Relaxed structures from a DFT study of a free-standing (001) film of 5 cation layers cut from antipolar orthorhombic (Pbca) Hf0.5Zr0.5O2; indexed on a 10.0 × 5.2 × 5.1 Å cell, Hf and Zr in alternate planes, bare

They can include metastable forms, forms that only their symmetry keeps from distorting, and reference structures, such as a clean host or a free molecule. Many lattices were held, and may come from another functional. Learned potentials proposed many of the starting structures, and made any amorphous part.

A film (10 Hf, 40 O and 10 Zr atoms), relaxed in r2SCAN+rVV10:
60
Lattice="5.238 0 0 0 10.0239 0 0 0 26.4" pbc="T T F"
O 4.204 0.014 6.988
O 1.525 5.049 6.994
O 1.817 1.929 7.637
O 4.444 3.091 7.73
Zr 2.58 3.686 8.119
Hf 5.231 1.33 8.159
Hf 0.389 6.064 8.247
Zr 3.008 9.019 8.185
O 4.568 7.863 8.71
O 1.943 7.199 8.777
O 3.933 5.264 9.281
O 1.317 9.832 9.259
O 3.849 0.281 9.491
O 1.241 4.769 9.509
O 0.558 2.078 10.155
O 3.151 2.938 10.182
Hf 2.476 6.179 10.64
Zr 5.095 8.848 10.633
Hf 2.358 1.162 10.709
Zr 4.966 3.839 10.689
O 3.272 7.941 11.24
O 0.657 7.094 11.265
O 3.977 0.238 11.948
O 3.871 5.271 11.915
O 1.244 9.791 11.901
O 1.362 4.803 11.962
O 1.948 2.072 12.621
O 4.58 2.927 12.639
Hf 0.174 1.142 13.226
Zr 2.791 3.852 13.219
Hf 0.174 6.154 13.174
Zr 2.791 8.864 13.181
O 1.948 7.083 13.778
O 4.58 7.939 13.761
O 1.362 9.814 14.438
O 3.871 0.259 14.485
O 1.244 4.778 14.499
O 3.977 5.249 14.451
O 0.657 2.082 15.135
O 3.272 2.929 15.16
Hf 2.358 6.173 15.691
Zr 4.966 8.85 15.711
Hf 2.476 1.166 15.76
Zr 5.095 3.835 15.766
O 0.558 7.089 16.245
O 3.151 7.949 16.218
O 3.849 5.292 16.909
O 1.241 9.78 16.891
O 3.933 0.251 17.119
O 1.317 4.819 17.141
O 1.943 2.186 17.623
O 4.568 2.85 17.689
Hf 0.389 1.051 18.153
Zr 3.009 4.006 18.215
Hf 5.231 6.341 18.241
Zr 2.58 8.697 18.281
O 4.444 8.102 18.671
O 1.817 6.94 18.763
O 1.525 0.036 19.406
O 4.204 5.024 19.412

A film (10 Hf, 40 O and 10 Zr atoms), relaxed in r2SCAN+rVV10:
60
Lattice="5.238 0 0 0 10.0239 0 0 0 26.4" pbc="T T F"
O 4.218 5.084 6.978
O 1.532 9.931 6.979
O 4.061 2.08 7.411
O 1.44 2.868 7.428
Zr 3.109 3.666 8.009
Hf 0.478 1.296 8.056
Zr 2.637 8.902 8.223
Hf 0.02 6.102 8.271
O 1.898 7.087 8.649
O 4.528 7.92 8.616
O 3.844 0.204 9.353
O 1.222 4.794 9.374
O 3.946 5.22 9.506
O 1.342 9.809 9.498
O 0.746 2.109 10.031
O 3.359 2.859 10.048
Hf 2.387 6.123 10.623
Zr 5.01 8.872 10.619
Hf 2.487 1.144 10.718
Zr 5.104 3.819 10.722
O 0.593 7.081 11.228
O 3.203 7.916 11.204
O 3.99 0.222 11.938
O 1.369 4.793 11.954
O 3.852 5.242 11.966
O 1.237 9.791 11.954
O 1.983 2.093 12.594
O 4.615 2.889 12.63
Hf 0.218 1.12 13.238
Zr 2.833 3.849 13.24
Hf 0.148 6.159 13.167
Zr 2.766 8.84 13.174
O 1.945 7.072 13.778
O 4.579 7.933 13.756
O 3.889 0.25 14.478
O 1.261 4.77 14.492
O 4.001 5.247 14.482
O 1.386 9.799 14.469
O 0.699 2.077 15.135
O 3.31 2.916 15.167
Hf 2.368 6.164 15.697
Zr 4.978 8.844 15.716
Hf 2.506 1.153 15.771
Zr 5.126 3.829 15.776
O 3.167 7.937 16.226
O 0.572 7.084 16.253
O 3.866 5.284 16.921
O 1.259 9.77 16.905
O 3.955 0.24 17.124
O 1.337 4.811 17.144
O 1.966 2.178 17.632
O 4.592 2.84 17.7
Hf 0.413 1.042 18.164
Zr 3.032 3.997 18.224
Hf 0.008 6.335 18.249
Zr 2.597 8.686 18.292
O 4.461 8.095 18.684
O 1.834 6.929 18.771
O 1.548 0.028 19.418
O 4.228 5.015 19.422

A film (10 Hf, 40 O and 10 Zr atoms), relaxed in r2SCAN+rVV10:
60
Lattice="5.238 0 0 0 10.0239 0 0 0 26.5" pbc="T T F"
O 4.224 5.102 7.024
O 1.54 9.942 7.027
O 4.072 2.098 7.451
O 1.45 2.877 7.47
Hf 0.483 1.309 8.101
Zr 3.116 3.68 8.053
Hf 0.037 6.115 8.313
Zr 2.656 8.92 8.266
O 1.916 7.105 8.696
O 4.547 7.933 8.665
O 3.859 0.222 9.389
O 1.237 4.808 9.41
O 1.361 9.825 9.547
O 3.965 5.234 9.555
O 0.748 2.125 10.073
O 3.362 2.874 10.09
Hf 2.408 6.136 10.662
Zr 5.032 8.889 10.661
Hf 2.49 1.162 10.763
Zr 5.107 3.833 10.769
O 0.625 7.1 11.282
O 3.232 7.929 11.252
O 4.004 0.244 11.957
O 1.383 4.802 11.973
O 3.858 5.256 12.028
O 1.242 9.809 12.014
O 1.969 2.108 12.64
O 4.603 2.905 12.681
Hf 0.183 6.159 13.205
Zr 2.795 8.863 13.204
Hf 0.183 1.147 13.295
Zr 2.795 3.851 13.296
O 4.603 7.917 13.819
O 1.97 7.12 13.86
O 3.858 0.244 14.472
O 1.242 4.797 14.486
O 4.004 5.256 14.543
O 1.383 9.813 14.527
O 0.626 2.088 15.218
O 3.232 2.917 15.248
Hf 2.49 6.174 15.737
Zr 5.107 8.844 15.731
Hf 2.408 1.124 15.837
Zr 5.032 3.876 15.839
O 0.749 7.137 16.427
O 3.363 7.885 16.41
O 3.966 0.222 16.945
O 1.361 4.813 16.953
O 3.86 5.233 17.111
O 1.237 9.819 17.09
O 1.917 2.092 17.804
O 4.547 2.92 17.835
Hf 0.038 1.102 18.187
Zr 2.657 3.907 18.233
Hf 0.484 6.32 18.399
Zr 3.117 8.691 18.447
O 4.073 7.109 19.049
O 1.451 7.888 19.03
O 4.226 0.088 19.476
O 1.54 4.928 19.473
